Relaxed crystal structures

Cu2CdSiSe3S (Cm), relaxed in r2SCANh:
{"group": "Cm", "cell": {"a": 7.987, "b": 8.02, "c": 6.658, "beta": 126.25}, "sites": [["Cu", "4b", 0, 0.2361, 0], ["Cd", "2a", 0.4891, 0, 0.4799], ["Si", "2a", 0.9997, 0, 0.4811], ["Se", "2a", 0.6439, 0, 0.2193], ["Se", "4b", 0.1266, 0.2231, 0.7466], ["S", "2a", 0.0909, 0, 0.2347]]}

Cu16Cd7GeSi8Se24S8 (Cm), relaxed in r2SCANh:
{"group": "Cm", "cell": {"a": 16.162, "b": 15.949, "c": 13.316, "beta": 126.71}, "sites": [["Cu", "4b", 0, 0.1162, 0], ["Cu", "4b", 0.0039, 0.3823, 0.5063], ["Cu", "4b", 0.0052, 0.1176, 0.5049], ["Cu", "4b", 0.0057, 0.3813, 0.0077], ["Cu", "4b", 0.2539, 0.1315, 0.505], ["Cu", "4b", 0.2539, 0.3702, 0.0007], ["Cu", "4b", 0.2549, 0.1328, 0.007], ["Cu", "4b", 0.2553, 0.3695, 0.5063], ["Cd", "2a", 0.248, 0, 0.2441], ["Cd", "2a", 0.256, 0, 0.76], ["Cd", "2a", 0.7489, 0, 0.2457], ["Cd", "4b", 0.4982, 0.2494, 0.2443], ["Cd", "4b", 0.499, 0.2499, 0.7457], ["Ge", "2a", 0.7286, 0, 0.7055], ["Si", "2a", 0.0044, 0, 0.2461], ["Si", "2a", 0.0127, 0, 0.7473], ["Si", "2a", 0.4964, 0, 0.7466], ["Si", "2a", 0.5052, 0, 0.248], ["Si", "4b", 0.254, 0.2501, 0.2455], ["Si", "4b", 0.254, 0.2538, 0.7452], ["Se", "2a", 0.3203, 0, 0.6196], ["Se", "2a", 0.328, 0, 0.1165], ["Se", "2a", 0.8274, 0, 0.1172], ["Se", "2a", 0.839, 0, 0.6153], ["Se", "4b", 0.0669, 0.3884, 0.8809], ["Se", "4b", 0.0681, 0.1121, 0.3792], ["Se", "4b", 0.0694, 0.3884, 0.3825], ["Se", "4b", 0.0706, 0.1117, 0.8811], ["Se", "4b", 0.0766, 0.2483, 0.1155], ["Se", "4b", 0.0771, 0.2505, 0.6163], ["Se", "4b", 0.3131, 0.3726, 0.8694], ["Se", "4b", 0.318, 0.1383, 0.3797], ["Se", "4b", 0.3189, 0.3615, 0.3807], ["Se", "4b", 0.3208, 0.1446, 0.8848], ["S", "2a", 0.05, 0, 0.1238], ["S", "2a", 0.0595, 0, 0.6269], ["S", "2a", 0.5346, 0, 0.6203], ["S", "2a", 0.55, 0, 0.1247], ["S", "4b", 0.3001, 0.2507, 0.6234], ["S", "4b", 0.2997, 0.252, 0.1228]]}

PbCu16Cd7Si8Se24S8 (Cm), relaxed in r2SCANh:
{"group": "Cm", "cell": {"a": 16.203, "b": 16.088, "c": 13.307, "beta": 126.84}, "sites": [["Pb", "2a", 0, 0, 0], ["Cu", "4b", 0.0227, 0.1309, 0.294], ["Cu", "4b", 0.0227, 0.3683, 0.7951], ["Cu", "4b", 0.0253, 0.1341, 0.7969], ["Cu", "4b", 0.025, 0.3686, 0.2984], ["Cu", "4b", 0.2734, 0.3783, 0.7957], ["Cu", "4b", 0.2752, 0.1173, 0.2946], ["Cu", "4b", 0.2757, 0.1178, 0.795], ["Cu", "4b", 0.277, 0.3826, 0.2988], ["Cd", "2a", 0.0219, 0, 0.5402], ["Cd", "2a", 0.5197, 0, 0.5385], ["Cd", "2a", 0.5246, 0, 0.049], ["Cd", "4b", 0.2676, 0.2506, 0.5334], ["Cd", "4b", 0.2695, 0.2499, 0.0374], ["Si", "2a", 0.2734, 0, 0.5349], ["Si", "2a", 0.2815, 0, 0.0343], ["Si", "2a", 0.7629, 0, 0.0326], ["Si", "2a", 0.7761, 0, 0.5397], ["Si", "4b", 0.0239, 0.2499, 0.5358], ["Si", "4b", 0.0266, 0.2508, 0.0404], ["Se", "2a", 0.0962, 0, 0.4062], ["Se", "2a", 0.1089, 0, 0.89], ["Se", "2a", 0.587, 0, 0.9078], ["Se", "2a", 0.599, 0, 0.4098], ["Se", "4b", 0.0869, 0.3606, 0.6699], ["Se", "4b", 0.0903, 0.1391, 0.1732], ["Se", "4b", 0.0895, 0.1397, 0.6711], ["Se", "4b", 0.0918, 0.3604, 0.1769], ["Se", "4b", 0.3358, 0.3894, 0.1687], ["Se", "4b", 0.3368, 0.1121, 0.6673], ["Se", "4b", 0.3397, 0.1108, 0.1696], ["Se", "4b", 0.3399, 0.3881, 0.6734], ["Se", "4b", 0.3471, 0.2498, 0.4056], ["Se", "4b", 0.349, 0.2491, 0.9092], ["S", "2a", 0.3202, 0, 0.4135], ["S", "2a", 0.3296, 0, 0.9152], ["S", "2a", 0.7882, 0, 0.8943], ["S", "2a", 0.8224, 0, 0.4179], ["S", "4b", 0.069, 0.2495, 0.413], ["S", "4b", 0.0707, 0.2509, 0.9161]]}

Cu16Cd8GeSi7Se24S8 (Cm), relaxed in r2SCANh:
{"group": "Cm", "cell": {"a": 15.979, "b": 16.055, "c": 13.343, "beta": 126.19}, "sites": [["Cu", "4b", 0, 0.118, 0], ["Cu", "4b", 0.0002, 0.1176, 0.4996], ["Cu", "4b", 0.0002, 0.3812, 0.5014], ["Cu", "4b", 0.0005, 0.3814, 0.998], ["Cu", "4b", 0.2487, 0.1326, 0.9985], ["Cu", "4b", 0.2502, 0.1316, 0.4998], ["Cu", "4b", 0.2515, 0.3672, 0.501], ["Cu", "4b", 0.2508, 0.368, 0], ["Cd", "2a", 0.2441, 0, 0.2397], ["Cd", "2a", 0.2455, 0, 0.7411], ["Cd", "2a", 0.7452, 0, 0.2393], ["Cd", "2a", 0.7446, 0, 0.7391], ["Cd", "4b", 0.4949, 0.2501, 0.7398], ["Cd", "4b", 0.4948, 0.2508, 0.24], ["Ge", "2a", 0.5001, 0, 0.2409], ["Si", "2a", 0.0001, 0, 0.2403], ["Si", "2a", 0.5001, 0, 0.74], ["Si", "2a", 0.9998, 0, 0.74], ["Si", "4b", 0.25, 0.25, 0.2403], ["Si", "4b", 0.2502, 0.2499, 0.7405], ["Se", "2a", 0.3158, 0, 0.1041], ["Se", "2a", 0.3222, 0, 0.6099], ["Se", "2a", 0.8224, 0, 0.1091], ["Se", "2a", 0.822, 0, 0.6088], ["Se", "4b", 0.0623, 0.1115, 0.8724], ["Se", "4b", 0.0635, 0.1111, 0.3731], ["Se", "4b", 0.064, 0.3884, 0.8722], ["Se", "4b", 0.0659, 0.3847, 0.3785], ["Se", "4b", 0.0723, 0.2492, 0.6099], ["Se", "4b", 0.072, 0.2499, 0.1093], ["Se", "4b", 0.3132, 0.1385, 0.3729], ["Se", "4b", 0.3135, 0.3615, 0.3729], ["Se", "4b", 0.3132, 0.3616, 0.8725], ["Se", "4b", 0.3137, 0.1388, 0.8735], ["S", "2a", 0.0453, 0, 0.1169], ["S", "2a", 0.0461, 0, 0.6175], ["S", "2a", 0.5453, 0, 0.6166], ["S", "2a", 0.5469, 0, 0.1112], ["S", "4b", 0.2961, 0.2492, 0.6176], ["S", "4b", 0.2956, 0.2501, 0.117]]}

Cu16Cd7Si9Se24S8 (Cm), no spin, relaxed in r2SCANh:
{"group": "Cm", "cell": {"a": 16.17, "b": 15.881, "c": 13.327, "beta": 126.77}, "sites": [["Cu", "4b", 0, 0.1147, 0], ["Cu", "4b", 0.0089, 0.3853, 0.5121], ["Cu", "4b", 0.0087, 0.1175, 0.5091], ["Cu", "4b", 0.0093, 0.3801, 0.0137], ["Cu", "4b", 0.2578, 0.1319, 0.5092], ["Cu", "4b", 0.2573, 0.371, 0.003], ["Cu", "4b", 0.2591, 0.1338, 0.0118], ["Cu", "4b", 0.2594, 0.3722, 0.5118], ["Cd", "2a", 0.2505, 0, 0.246], ["Cd", "2a", 0.2612, 0, 0.7659], ["Cd", "2a", 0.7517, 0, 0.2489], ["Cd", "4b", 0.5017, 0.2493, 0.2484], ["Cd", "4b", 0.5016, 0.2501, 0.749], ["Si", "2a", 0.7264, 0, 0.7014], ["Si", "2a", 0.0083, 0, 0.2511], ["Si", "2a", 0.0186, 0, 0.7534], ["Si", "2a", 0.5011, 0, 0.7553], ["Si", "2a", 0.5088, 0, 0.2526], ["Si", "4b", 0.2582, 0.2499, 0.2508], ["Si", "4b", 0.2563, 0.2556, 0.7478], ["Se", "2a", 0.3251, 0, 0.625], ["Se", "2a", 0.3317, 0, 0.1201], ["Se", "2a", 0.8315, 0, 0.1224], ["Se", "2a", 0.8449, 0, 0.6293], ["Se", "4b", 0.0708, 0.3874, 0.8876], ["Se", "4b", 0.0723, 0.1124, 0.3845], ["Se", "4b", 0.0731, 0.3882, 0.387], ["Se", "4b", 0.0754, 0.1123, 0.8868], ["Se", "4b", 0.0805, 0.2466, 0.1205], ["Se", "4b", 0.0798, 0.2512, 0.6199], ["Se", "4b", 0.3122, 0.3784, 0.8667], ["Se", "4b", 0.3229, 0.1373, 0.3851], ["Se", "4b", 0.3225, 0.362, 0.3859], ["Se", "4b", 0.3245, 0.1468, 0.8893], ["S", "2a", 0.053, 0, 0.1281], ["S", "2a", 0.0647, 0, 0.6326], ["S", "2a", 0.5471, 0, 0.6359], ["S", "2a", 0.5532, 0, 0.1292], ["S", "4b", 0.3029, 0.2516, 0.6271], ["S", "4b", 0.3035, 0.2531, 0.1279]]}

Cu16Cd8Si7CSe24S8 (Cm), relaxed in r2SCANh:
{"group": "Cm", "cell": {"a": 15.938, "b": 16.006, "c": 13.212, "beta": 126.46}, "sites": [["Cu", "4b", 0, 0.1133, 0], ["Cu", "4b", 0.0004, 0.382, 0.9886], ["Cu", "4b", 0.0005, 0.3803, 0.4905], ["Cu", "4b", 0.2401, 0.1283, 0.4801], ["Cu", "4b", 0.2472, 0.1314, 0.9885], ["Cu", "4b", 0.2495, 0.3665, 0.49], ["Cu", "4b", 0.258, 0.3722, 0.9983], ["Cu", "4b", 0.4985, 0.3861, 0.4808], ["Cd", "2a", 0.2402, 0, 0.2306], ["Cd", "2a", 0.2448, 0, 0.7309], ["Cd", "2a", 0.7433, 0, 0.7273], ["Cd", "2a", 0.7474, 0, 0.2272], ["Cd", "4b", 0.4942, 0.2501, 0.7296], ["Cd", "4b", 0.4949, 0.2543, 0.2302], ["Si", "2a", 0.4992, 0, 0.2295], ["Si", "2a", 0.5013, 0, 0.7314], ["Si", "2a", 0.9988, 0, 0.7317], ["Si", "4b", 0.2486, 0.2486, 0.7281], ["Si", "4b", 0.2494, 0.25, 0.2295], ["C", "2a", 0.0002, 0, 0.2297], ["Se", "2a", 0.3201, 0, 0.1], ["Se", "2a", 0.3226, 0, 0.6007], ["Se", "2a", 0.8204, 0, 0.5967], ["Se", "2a", 0.8403, 0, 0.1117], ["Se", "4b", 0.0553, 0.0994, 0.3486], ["Se", "4b", 0.0603, 0.1112, 0.8668], ["Se", "4b", 0.0623, 0.3871, 0.3619], ["Se", "4b", 0.0684, 0.3886, 0.8664], ["Se", "4b", 0.0697, 0.2461, 0.5952], ["Se", "4b", 0.0712, 0.2496, 0.0982], ["Se", "4b", 0.3118, 0.3611, 0.8604], ["Se", "4b", 0.3123, 0.3617, 0.3624], ["Se", "4b", 0.3134, 0.1384, 0.8645], ["Se", "4b", 0.3131, 0.1387, 0.3634], ["S", "2a", 0.0404, 0, 0.1239], ["S", "2a", 0.0459, 0, 0.6092], ["S", "2a", 0.5442, 0, 0.605], ["S", "2a", 0.5461, 0, 0.1067], ["S", "4b", 0.2931, 0.2461, 0.6029], ["S", "4b", 0.2952, 0.2499, 0.1063]]}

Cu16Cd7SnSi8Se24S8 (Cm), relaxed in r2SCANh:
{"group": "Cm", "cell": {"a": 16.228, "b": 16.018, "c": 13.315, "beta": 126.88}, "sites": [["Cu", "4b", 0, 0.1168, 0], ["Cu", "4b", 0.0009, 0.3797, 0.5036], ["Cu", "4b", 0.0035, 0.1176, 0.5031], ["Cu", "4b", 0.0044, 0.382, 0.0067], ["Cu", "4b", 0.2505, 0.1315, 0.5029], ["Cu", "4b", 0.2507, 0.3697, 0.0001], ["Cu", "4b", 0.2525, 0.1321, 0.0061], ["Cu", "4b", 0.2528, 0.3674, 0.5044], ["Cd", "2a", 0.2461, 0, 0.2442], ["Cd", "2a", 0.2544, 0, 0.7606], ["Cd", "2a", 0.7483, 0, 0.2462], ["Cd", "4b", 0.4948, 0.2495, 0.2408], ["Cd", "4b", 0.4966, 0.2501, 0.7444], ["Sn", "2a", 0.7219, 0, 0.6961], ["Si", "2a", 0.0012, 0, 0.243], ["Si", "2a", 0.0117, 0, 0.7441], ["Si", "2a", 0.4902, 0, 0.7424], ["Si", "2a", 0.5034, 0, 0.247], ["Si", "4b", 0.2514, 0.2501, 0.2436], ["Si", "4b", 0.2531, 0.2515, 0.7463], ["Se", "2a", 0.3146, 0, 0.6174], ["Se", "2a", 0.3264, 0, 0.1167], ["Se", "2a", 0.8242, 0, 0.1146], ["Se", "2a", 0.8394, 0, 0.6036], ["Se", "4b", 0.0636, 0.3889, 0.8777], ["Se", "4b", 0.0648, 0.1122, 0.3758], ["Se", "4b", 0.0672, 0.388, 0.381], ["Se", "4b", 0.0682, 0.1113, 0.8786], ["Se", "4b", 0.0745, 0.249, 0.1135], ["Se", "4b", 0.076, 0.2496, 0.6163], ["Se", "4b", 0.3141, 0.3671, 0.874], ["Se", "4b", 0.3148, 0.1389, 0.3779], ["Se", "4b", 0.3172, 0.3608, 0.3792], ["Se", "4b", 0.3197, 0.1425, 0.8853], ["S", "2a", 0.0476, 0, 0.1215], ["S", "2a", 0.0594, 0, 0.625], ["S", "2a", 0.5186, 0, 0.6075], ["S", "2a", 0.5492, 0, 0.1249], ["S", "4b", 0.2966, 0.2514, 0.1209], ["S", "4b", 0.2979, 0.2499, 0.6231]]}

Cu16Cd7SnSi8Se24S8 (Cm), relaxed in HSEsol:
{"group": "Cm", "cell": {"a": 16.096, "b": 15.901, "c": 13.238, "beta": 126.8}, "sites": [["Cu", "4b", 0, 0.1168, 0], ["Cu", "4b", 0.0018, 0.3795, 0.5046], ["Cu", "4b", 0.0041, 0.1178, 0.5038], ["Cu", "4b", 0.0053, 0.3817, 0.0081], ["Cu", "4b", 0.2514, 0.1312, 0.5037], ["Cu", "4b", 0.2515, 0.3701, 0.0004], ["Cu", "4b", 0.2535, 0.1319, 0.0071], ["Cu", "4b", 0.2537, 0.3675, 0.5056], ["Cd", "2a", 0.2474, 0, 0.2454], ["Cd", "2a", 0.256, 0, 0.7622], ["Cd", "2a", 0.7502, 0, 0.2484], ["Cd", "4b", 0.4965, 0.2495, 0.2426], ["Cd", "4b", 0.4981, 0.2501, 0.7461], ["Sn", "2a", 0.7215, 0, 0.693], ["Si", "2a", 0.0023, 0, 0.2442], ["Si", "2a", 0.0134, 0, 0.7452], ["Si", "2a", 0.4912, 0, 0.7443], ["Si", "2a", 0.5047, 0, 0.2484], ["Si", "4b", 0.2525, 0.25, 0.2445], ["Si", "4b", 0.2542, 0.2515, 0.7474], ["Se", "2a", 0.3152, 0, 0.6185], ["Se", "2a", 0.3273, 0, 0.1177], ["Se", "2a", 0.8249, 0, 0.1157], ["Se", "2a", 0.8409, 0, 0.6028], ["Se", "4b", 0.0647, 0.3885, 0.8793], ["Se", "4b", 0.0658, 0.1125, 0.377], ["Se", "4b", 0.0683, 0.3877, 0.3825], ["Se", "4b", 0.0691, 0.1115, 0.8797], ["Se", "4b", 0.075, 0.2487, 0.1143], ["Se", "4b", 0.0766, 0.2495, 0.6173], ["Se", "4b", 0.3139, 0.3683, 0.8732], ["Se", "4b", 0.3158, 0.1385, 0.3789], ["Se", "4b", 0.318, 0.3609, 0.3804], ["Se", "4b", 0.3207, 0.1423, 0.8867], ["S", "2a", 0.0491, 0, 0.1226], ["S", "2a", 0.0616, 0, 0.6261], ["S", "2a", 0.5199, 0, 0.609], ["S", "2a", 0.5513, 0, 0.1267], ["S", "4b", 0.2985, 0.2516, 0.122], ["S", "4b", 0.2998, 0.2496, 0.6245]]}

Cu2CdSiSe3S (Cm), relaxed in HSEsol:
{"group": "Cm", "cell": {"a": 7.918, "b": 7.957, "c": 6.625, "beta": 126.12}, "sites": [["Cu", "4b", 0, 0.2365, 0], ["Cd", "2a", 0.4898, 0, 0.4805], ["Si", "2a", 1.0003, 0, 0.4818], ["Se", "2a", 0.6436, 0, 0.2197], ["Se", "4b", 0.1265, 0.2238, 0.7469], ["S", "2a", 0.0927, 0, 0.2357]]}

Cu16Cd8Si8TeSe24S7 (Cm), relaxed in r2SCANh:
{"group": "Cm", "cell": {"a": 16.035, "b": 16.097, "c": 13.403, "beta": 126.34}, "sites": [["Cu", "4b", 0, 0.1161, 0], ["Cu", "4b", 0.0014, 0.117, 0.5027], ["Cu", "4b", 0.2493, 0.3683, 0.5029], ["Cu", "4b", 0.2496, 0.1319, 0.5039], ["Cu", "4b", 0.2512, 0.1317, 0.0043], ["Cu", "4b", 0.2528, 0.3676, 0.0044], ["Cu", "4b", 0.4953, 0.1338, 0.9852], ["Cu", "4b", 0.4987, 0.1186, 0.5055], ["Cd", "2a", 0.2434, 0, 0.2461], ["Cd", "2a", 0.2466, 0, 0.7452], ["Cd", "2a", 0.7445, 0, 0.742], ["Cd", "2a", 0.7608, 0, 0.2547], ["Cd", "4b", 0.4925, 0.2519, 0.739], ["Cd", "4b", 0.4957, 0.249, 0.2442], ["Si", "2a", 0.0001, 0, 0.7425], ["Si", "2a", 0.0011, 0, 0.2426], ["Si", "2a", 0.4969, 0, 0.2523], ["Si", "2a", 0.4998, 0, 0.7419], ["Si", "4b", 0.248, 0.2512, 0.7418], ["Si", "4b", 0.2509, 0.2492, 0.2445], ["Te", "2a", 0.546, 0, 0.1081], ["Se", "2a", 0.319, 0, 0.116], ["Se", "2a", 0.322, 0, 0.6134], ["Se", "2a", 0.8222, 0, 0.612], ["Se", "2a", 0.8241, 0, 0.1122], ["Se", "4b", 0.063, 0.1112, 0.3752], ["Se", "4b", 0.0627, 0.3875, 0.3816], ["Se", "4b", 0.0637, 0.1112, 0.8749], ["Se", "4b", 0.0653, 0.3867, 0.8705], ["Se", "4b", 0.0709, 0.2494, 0.611], ["Se", "4b", 0.0728, 0.2455, 0.1143], ["Se", "4b", 0.3111, 0.1404, 0.874], ["Se", "4b", 0.3127, 0.1383, 0.3776], ["Se", "4b", 0.3135, 0.362, 0.8752], ["Se", "4b", 0.3155, 0.3589, 0.38], ["S", "2a", 0.0457, 0, 0.1196], ["S", "2a", 0.0464, 0, 0.6206], ["S", "2a", 0.545, 0, 0.6195], ["S", "4b", 0.2941, 0.2502, 0.6197], ["S", "4b", 0.2961, 0.2498, 0.1214]]}

LiCu15Cd8Si8Se24S8 (P1), relaxed in r2SCANh:
{"group": "P1", "cell": {"a": 11.321, "b": 11.32, "c": 13.339, "alpha": 114.56, "beta": 114.62, "gamma": 90.31}, "sites": [["Li", "1a", 0.3828, 0.1188, 0.501], ["Cu", "1a", 0.1181, 0.3844, 0.5009], ["Cu", "1a", 0.3825, 0.1182, 1], ["Cu", "1a", 0.1183, 0.382, 0.9996], ["Cu", "1a", 0.3824, 0.6183, 0.4995], ["Cu", "1a", 0.117, 0.8814, 0.4991], ["Cu", "1a", 0.3825, 0.6185, 0.9996], ["Cu", "1a", 0.1183, 0.8825, 0.9998], ["Cu", "1a", 0.8825, 0.1185, 0.4999], ["Cu", "1a", 0.6188, 0.3823, 0.4991], ["Cu", "1a", 0.8824, 0.1185, 0.9995], ["Cu", "1a", 0.6185, 0.3824, 0.9999], ["Cu", "1a", 0.8825, 0.6183, 0.4998], ["Cu", "1a", 0.6204, 0.8815, 0.5009], ["Cu", "1a", 0.8828, 0.6189, 1.0001], ["Cu", "1a", 0.6193, 0.8829, 0.9998], ["Cd", "1a", 0.2552, 0.2551, 0.2588], ["Cd", "1a", 0.2563, 0.2568, 0.7609], ["Cd", "1a", 0.2546, 0.7536, 0.2572], ["Cd", "1a", 0.2555, 0.7562, 0.7597], ["Cd", "1a", 0.7561, 0.2564, 0.2601], ["Cd", "1a", 0.7568, 0.2568, 0.761], ["Cd", "1a", 0.7558, 0.7552, 0.2595], ["Cd", "1a", 0.756, 0.7555, 0.7589], ["Si", "1a", -0.0009, 0.0013, 0.2589], ["Si", "1a", 0.0006, 0.0008, 0.7596], ["Si", "1a", 0.0007, 0.5007, 0.2593], ["Si", "1a", 0.0009, 0.5008, 0.7596], ["Si", "1a", 0.5017, -0.0016, 0.2575], ["Si", "1a", 0.5003, 0.0001, 0.7603], ["Si", "1a", 0.5005, 0.5001, 0.2592], ["Si", "1a", 0.502, 0.5031, 0.7607], ["Se", "1a", 0.1743, 0.18, 0.3885], ["Se", "1a", 0.3263, 0.048, 0.1266], ["Se", "1a", 0.0485, 0.3259, 0.1265], ["Se", "1a", 0.1787, 0.1785, 0.8907], ["Se", "1a", 0.3247, 0.0475, 0.6298], ["Se", "1a", 0.049, 0.3261, 0.6272], ["Se", "1a", 0.1786, 0.6788, 0.3897], ["Se", "1a", 0.3259, 0.5476, 0.1257], ["Se", "1a", 0.0482, 0.8268, 0.1268], ["Se", "1a", 0.1786, 0.6788, 0.8904], ["Se", "1a", 0.3263, 0.5497, 0.6272], ["Se", "1a", 0.048, 0.8257, 0.6267], ["Se", "1a", 0.6784, 0.1778, 0.3897], ["Se", "1a", 0.825, 0.0494, 0.1262], ["Se", "1a", 0.5487, 0.3256, 0.1266], ["Se", "1a", 0.6782, 0.1784, 0.8904], ["Se", "1a", 0.826, 0.0495, 0.6273], ["Se", "1a", 0.5522, 0.3309, 0.6301], ["Se", "1a", 0.6788, 0.6776, 0.39], ["Se", "1a", 0.8259, 0.5486, 0.1264], ["Se", "1a", 0.5497, 0.8247, 0.1249], ["Se", "1a", 0.6798, 0.6804, 0.8911], ["Se", "1a", 0.8262, 0.5485, 0.6265], ["Se", "1a", 0.5485, 0.826, 0.627], ["S", "1a", 0.4546, 0.4546, 0.3822], ["S", "1a", 0.4558, 0.4558, 0.8829], ["S", "1a", 0.4572, 0.9485, 0.3779], ["S", "1a", 0.4553, 0.9546, 0.8835], ["S", "1a", 0.9549, 0.4557, 0.3825], ["S", "1a", 0.9555, 0.4557, 0.8832], ["S", "1a", 0.9543, 0.955, 0.3823], ["S", "1a", 0.9549, 0.9551, 0.8826]]}
